Relaxed structures: R-3m LaCuO2(01-12) on P63mc InN(11-20)

3 cells of LaCuO2(01-12) on 2 of InN(11-20), with [01-1-1] along [1-100]; the film is strained by +1.3% and −0.4% in the plane and −0.5% along its normal. The learned potential PET-MAD placed the film on the substrate, for up to three pairs of terminations. DFT then relaxed up to 6 Å on each side of the interface, with the rest of the substrate held and the rest of the film rigid, and the same atoms of each slab alone.

The interface (18 Cu, 52 In, 18 La, 52 N and 36 O atoms), relaxed in r2SCAN+rVV10:
176
Lattice="0 6.1322 0 -11.4461 0 0 0 0 53.76" pbc="T T F"
N -10.735 1.997 7.36
N -5.012 1.997 7.36
N -7.873 4.13 7.363
N -2.15 4.13 7.363
In -8.709 2.245 7.61
In -2.986 2.245 7.61
In -5.847 3.882 7.613
In -0.124 3.882 7.613
In -11.436 0.993 9.113
In -5.713 0.993 9.113
In -8.574 5.137 9.115
In -2.851 5.137 9.115
N -7.876 1.031 9.158
N -2.153 1.031 9.158
N -10.738 5.1 9.158
N -5.014 5.1 9.158
N -10.751 2.032 10.914
N -5.028 2.032 10.914
N -7.89 4.099 10.915
N -2.167 4.099 10.915
In -8.581 2.053 10.952
In -2.858 2.053 10.952
In -11.443 4.077 10.952
In -5.72 4.077 10.952
In -11.435 1.022 12.694
N -7.88 1.022 12.694
In -5.713 1.022 12.694
N -2.157 1.022 12.694
N -10.741 5.11 12.694
In -8.574 5.11 12.694
N -5.018 5.11 12.694
In -2.851 5.11 12.694
N -10.741 2.044 14.464
In -8.574 2.044 14.464
N -5.018 2.044 14.464
In -2.851 2.044 14.464
In -11.435 4.088 14.464
N -7.88 4.088 14.464
In -5.713 4.088 14.464
N -2.157 4.088 14.464
In -11.435 1.022 16.234
N -7.88 1.022 16.234
In -5.713 1.022 16.234
N -2.157 1.022 16.234
N -10.741 5.11 16.234
In -8.574 5.11 16.234
N -5.018 5.11 16.234
In -2.851 5.11 16.234
N -10.741 2.044 18.004
In -8.574 2.044 18.004
N -5.018 2.044 18.004
In -2.851 2.044 18.004
In -11.435 4.088 18.004
N -7.88 4.088 18.004
In -5.713 4.088 18.004
N -2.157 4.088 18.004
In -11.435 1.022 19.774
N -7.88 1.022 19.774
In -5.713 1.022 19.774
N -2.157 1.022 19.774
N -10.741 5.11 19.774
In -8.574 5.11 19.774
N -5.018 5.11 19.774
In -2.851 5.11 19.774
N -10.741 2.044 21.544
In -8.574 2.044 21.544
N -5.018 2.044 21.544
In -2.851 2.044 21.544
In -11.435 4.088 21.544
N -7.88 4.088 21.544
In -5.713 4.088 21.544
N -2.157 4.088 21.544
In -11.435 1.022 23.315
N -7.88 1.022 23.315
In -5.713 1.022 23.315
N -2.157 1.022 23.315
N -10.741 5.11 23.315
In -8.574 5.11 23.315
N -5.018 5.11 23.315
In -2.851 5.11 23.315
In -8.601 2.077 25.047
N -10.766 2.025 25.09
N -5.005 2.039 25.068
In -2.837 2.055 25.084
N -7.869 4.109 25.082
In -5.699 4.079 25.07
N -2.182 4.117 25.106
In -0.013 4.073 25.081
In -5.737 0.993 26.819
N -7.887 1.067 26.799
In -8.625 5.181 26.817
In -11.427 0.969 26.889
N -2.158 1.077 26.903
N -10.775 5.041 26.885
N -5.008 5.098 26.889
In -2.82 5.155 26.922
In -5.942 3.908 28.406
In -8.603 2.226 28.467
In -3.002 2.297 28.478
N -5.1 2.012 28.573
In -0.007 3.817 28.565
N -8 4.279 28.649
N -10.671 1.837 28.674
N -2.093 4.221 28.701
O -7.586 1.559 30.304
O -3.077 1.569 30.538
O -11.023 4.428 30.67
La -9.174 6.003 30.8
La -1.536 6.003 30.815
La -5.362 0.543 30.946
Cu -7.277 3.251 30.954
Cu -3.408 3.273 31.091
Cu -11.029 2.691 31.261
O -7.034 4.966 31.472
O -3.685 5.007 31.455
O -11.079 0.921 31.567
O -9.078 0.113 33.26
O -1.626 0.114 33.289
O -5.372 0.291 33.29
Cu -9.185 1.856 33.813
Cu -1.537 1.862 33.829
Cu -5.361 1.941 33.938
La -7.251 4.923 33.879
La -3.474 4.96 33.892
La -11.082 5.057 33.922
O -9.229 3.544 34.476
O -1.499 3.556 34.476
O -5.353 3.602 34.564
O -11.083 5.05 36.305
O -7.268 5.05 36.305
O -3.453 5.05 36.305
Cu -11.084 0.606 36.947
Cu -7.268 0.606 36.947
Cu -3.453 0.606 36.947
La -9.176 3.672 36.947
La -5.36 3.672 36.947
La -1.545 3.672 36.947
O -11.083 2.295 37.589
O -7.268 2.295 37.589
O -3.453 2.295 37.589
O -9.176 3.821 39.377
O -5.36 3.821 39.377
O -1.545 3.821 39.377
La -11.083 2.444 40.019
La -7.268 2.444 40.019
La -3.453 2.444 40.019
Cu -9.176 5.51 40.019
Cu -5.361 5.51 40.019
Cu -1.545 5.51 40.019
O -9.175 1.066 40.661
O -5.36 1.066 40.661
O -1.545 1.066 40.661
O -11.083 2.509 42.443
O -7.268 2.509 42.443
O -3.452 2.509 42.443
La -9.176 1.153 43.089
La -5.361 1.153 43.089
La -1.546 1.153 43.089
Cu -11.081 4.199 43.063
Cu -7.265 4.199 43.063
Cu -3.45 4.199 43.063
O -11.08 5.885 43.71
O -7.264 5.885 43.71
O -3.449 5.885 43.71
O -9.173 1.195 45.498
O -5.357 1.195 45.498
O -1.542 1.195 45.498
Cu -9.172 2.932 45.964
Cu -5.356 2.932 45.964
Cu -1.541 2.932 45.964
La -11.081 5.857 46.062
La -7.265 5.857 46.062
La -3.45 5.857 46.062
O -9.173 4.634 46.503
O -5.357 4.634 46.503
O -1.542 4.634 46.503

The strained slab of R-3m LaCuO2(01-12) alone (18 Cu, 18 La and 36 O atoms), relaxed in r2SCAN+rVV10:
72
Lattice="0 6.1322 0 -11.4461 0 0 0 0 30.24" pbc="T T F"
O -7.328 1.562 7.05
O -11.143 1.562 7.052
O -3.511 1.562 7.051
La -9.235 0.344 7.548
La -5.42 0.345 7.549
La -1.605 0.343 7.547
Cu -11.143 3.26 7.593
Cu -7.327 3.261 7.592
Cu -3.511 3.261 7.593
O -11.142 4.989 8.071
O -7.327 4.99 8.07
O -3.513 4.99 8.071
O -9.234 0.3 9.901
O -5.42 0.3 9.901
O -1.604 0.301 9.9
Cu -9.235 1.983 10.529
Cu -5.419 1.983 10.53
Cu -1.604 1.984 10.528
La -11.143 5.019 10.507
La -7.327 5.015 10.506
La -3.512 5.018 10.507
O -1.604 3.664 11.15
O -9.236 3.663 11.15
O -5.419 3.663 11.15
O -11.142 5.127 12.946
O -7.327 5.127 12.946
O -3.511 5.127 12.946
Cu -11.143 0.683 13.588
Cu -7.327 0.683 13.588
Cu -3.512 0.683 13.588
La -9.235 3.749 13.588
La -5.419 3.749 13.588
La -1.604 3.749 13.588
O -11.142 2.372 14.23
O -7.327 2.372 14.23
O -3.511 2.372 14.23
O -9.235 3.898 16.018
O -5.419 3.898 16.018
O -1.604 3.898 16.018
La -11.142 2.521 16.66
La -7.327 2.521 16.66
La -3.511 2.521 16.66
Cu -9.235 5.587 16.66
Cu -5.419 5.587 16.66
Cu -1.604 5.587 16.66
O -9.234 1.143 17.302
O -5.419 1.143 17.302
O -1.604 1.143 17.302
O -11.142 2.586 19.084
O -7.326 2.586 19.084
O -3.511 2.586 19.084
La -9.235 1.23 19.73
La -5.42 1.23 19.73
La -1.605 1.23 19.73
Cu -11.14 4.276 19.704
Cu -7.324 4.276 19.704
Cu -3.509 4.276 19.704
O -11.139 5.962 20.351
O -7.323 5.962 20.351
O -3.508 5.962 20.351
O -9.232 1.272 22.14
O -5.416 1.272 22.14
O -1.601 1.272 22.14
Cu -9.23 3.01 22.605
Cu -5.415 3.01 22.605
Cu -1.6 3.01 22.605
La -11.139 5.934 22.703
La -7.324 5.934 22.703
La -3.509 5.934 22.703
O -9.232 4.711 23.144
O -5.416 4.711 23.144
O -1.601 4.711 23.144
